Relaxed structures: P-3m1 Hf2N2S(0001) on P63mc ZnO(10-10)

3 cells of Hf2N2S(0001) on 2 of ZnO(10-10), with [01-10] along [1-21-3]; the film is strained by +4.5% and −2.9% in the plane and −0.3% along its normal. The learned potential PET-MAD placed the film on the substrate, for up to three pairs of terminations. DFT then relaxed up to 6 Å on each side of the interface, with the rest of the substrate held and the rest of the film rigid, and the same atoms of each slab alone.

The interface (24 Hf, 24 N, 32 O, 12 S and 32 Zn atoms), relaxed in r2SCAN+rVV10:
124
Lattice="3.232 5.2019 0 -3.232 5.2019 0 0 0 60.48" pbc="T T F"
O -1.619 3.217 7.134
O 1.613 3.217 7.134
Zn -1.623 5.027 7.458
Zn 1.609 5.027 7.458
Zn -0.003 2.608 7.936
Zn -0.003 7.809 7.936
O -0.007 0.644 8.063
O -0.007 5.846 8.063
O -0.001 3.235 9.893
O -0.001 8.436 9.893
Zn -0.002 5.194 9.965
Zn -0.002 10.396 9.965
Zn -1.617 2.624 10.81
Zn 1.615 2.625 10.81
O -1.617 5.846 10.842
O 1.615 5.846 10.842
O -1.616 3.228 12.696
O 1.616 3.228 12.696
Zn -1.616 5.204 12.696
Zn 1.616 5.204 12.696
O 0 0.627 13.629
Zn 0 2.603 13.629
O 0 5.829 13.629
Zn 0 7.805 13.629
Zn 0 0.002 15.495
O 0 3.228 15.495
Zn 0 5.204 15.495
O 0 8.43 15.495
Zn -1.616 2.603 16.428
Zn 1.616 2.603 16.428
O -1.616 5.829 16.428
O 1.616 5.829 16.428
O -1.616 3.228 18.294
O 1.616 3.228 18.294
Zn -1.616 5.204 18.294
Zn 1.616 5.204 18.294
O 0 0.627 19.227
Zn 0 2.603 19.227
O 0 5.829 19.227
Zn 0 7.805 19.227
Zn 0 0.002 21.093
O 0 3.228 21.093
Zn 0 5.204 21.093
O 0 8.43 21.093
Zn -1.616 2.603 22.026
Zn 1.616 2.603 22.026
O -1.616 5.829 22.026
O 1.616 5.829 22.026
O 1.655 3.239 23.892
O -1.586 3.251 23.85
Zn -1.629 5.219 23.891
Zn 1.577 5.214 23.916
O -0.022 0.641 24.828
Zn 0.016 2.622 24.78
Zn 0.054 7.795 24.779
O -0.039 5.833 24.877
O -0.018 3.285 26.61
O 0.322 8.449 26.615
Zn -3.139 5.226 26.687
Zn -0.273 5.234 26.791
Zn 1.771 3.055 27.397
Zn -1.421 2.3 27.554
O 1.528 5.42 27.589
O -1.771 6.272 27.606
N -0.778 1.765 29.43
N -0.788 8.461 29.369
N -0.695 4.894 29.518
Hf 1.395 5.063 29.727
Hf -1.826 6.673 29.73
Hf -1.79 3.34 30.236
S -3.027 5.127 31.741
S 0.254 6.743 31.81
S 0.302 3.31 31.895
Hf -0.691 1.593 33.723
Hf -0.673 5.044 33.729
Hf -0.708 8.509 33.718
N -1.835 3.325 34.145
N 1.429 5.053 34.161
N -1.814 6.769 34.159
N -0.644 1.579 35.87
N -0.644 5.047 35.87
N -0.644 8.515 35.87
Hf -1.767 3.315 36.308
Hf 1.465 5.049 36.308
Hf -1.767 6.783 36.308
S 0.399 3.312 38.2
S -2.833 5.046 38.2
S 0.399 6.78 38.2
Hf -0.674 1.579 40.093
Hf -0.674 5.047 40.093
Hf -0.674 8.515 40.093
N -1.796 3.314 40.53
N 1.436 5.048 40.53
N -1.796 6.782 40.53
N -0.644 1.579 42.243
N -0.644 5.047 42.243
N -0.644 8.515 42.243
Hf -1.767 3.315 42.68
Hf 1.465 5.049 42.68
Hf -1.767 6.783 42.68
S 0.399 3.312 44.572
S -2.833 5.046 44.572
S 0.399 6.78 44.572
Hf -0.674 1.579 46.465
Hf -0.674 5.047 46.465
Hf -0.674 8.515 46.465
N -1.796 3.314 46.902
N 1.436 5.048 46.902
N -1.796 6.782 46.902
N -0.644 1.579 48.615
N -0.644 5.047 48.615
N -0.644 8.515 48.615
Hf -1.764 3.315 49.055
Hf 1.468 5.049 49.055
Hf -1.764 6.783 49.055
S 0.477 3.313 50.944
S -2.755 5.047 50.944
S 0.477 6.78 50.944
Hf -0.564 1.58 52.834
Hf -0.564 5.048 52.834
Hf -0.564 8.516 52.834
N -1.659 3.316 53.352
N 1.573 5.05 53.352
N -1.659 6.784 53.352

The strained slab of P-3m1 Hf2N2S(0001) alone (24 Hf, 24 N and 12 S atoms), relaxed in r2SCAN+rVV10:
60
Lattice="3.232 5.2019 0 -3.232 5.2019 0 0 0 38.4" pbc="T T F"
N -0.812 1.575 7.238
N -0.813 5.043 7.238
N -0.813 8.511 7.238
Hf -1.899 3.309 7.755
Hf 1.334 5.043 7.755
Hf -1.899 6.777 7.755
S 0.275 3.309 9.631
S -2.957 5.043 9.631
S 0.275 6.776 9.631
Hf -0.708 1.575 11.534
Hf -0.708 5.043 11.534
Hf -0.708 8.511 11.534
N -1.83 3.309 11.966
N 1.402 5.043 11.966
N -1.83 6.777 11.966
N -0.655 1.575 13.679
N -0.655 5.042 13.679
N -0.655 8.51 13.679
Hf -1.778 3.31 14.117
Hf 1.454 5.044 14.117
Hf -1.778 6.778 14.117
S 0.387 3.307 16.009
S -2.845 5.041 16.009
S 0.387 6.775 16.009
Hf -0.685 1.574 17.901
Hf -0.686 5.042 17.901
Hf -0.686 8.51 17.901
N -1.808 3.309 18.339
N 1.424 5.043 18.339
N -1.808 6.777 18.339
N -0.655 1.575 20.051
N -0.655 5.042 20.051
N -0.655 8.51 20.051
Hf -1.778 3.31 20.489
Hf 1.454 5.044 20.489
Hf -1.778 6.778 20.489
S 0.387 3.307 22.381
S -2.845 5.041 22.381
S 0.387 6.775 22.381
Hf -0.685 1.574 24.273
Hf -0.686 5.042 24.273
Hf -0.686 8.51 24.273
N -1.808 3.309 24.711
N 1.424 5.043 24.711
N -1.808 6.777 24.711
N -0.655 1.575 26.424
N -0.655 5.042 26.424
N -0.655 8.51 26.424
Hf -1.776 3.31 26.864
Hf 1.456 5.044 26.864
Hf -1.776 6.778 26.864
S 0.465 3.308 28.753
S -2.767 5.042 28.753
S 0.465 6.776 28.753
Hf -0.576 1.575 30.642
Hf -0.576 5.043 30.642
Hf -0.576 8.511 30.642
N -1.671 3.311 31.161
N 1.561 5.045 31.161
N -1.671 6.779 31.161
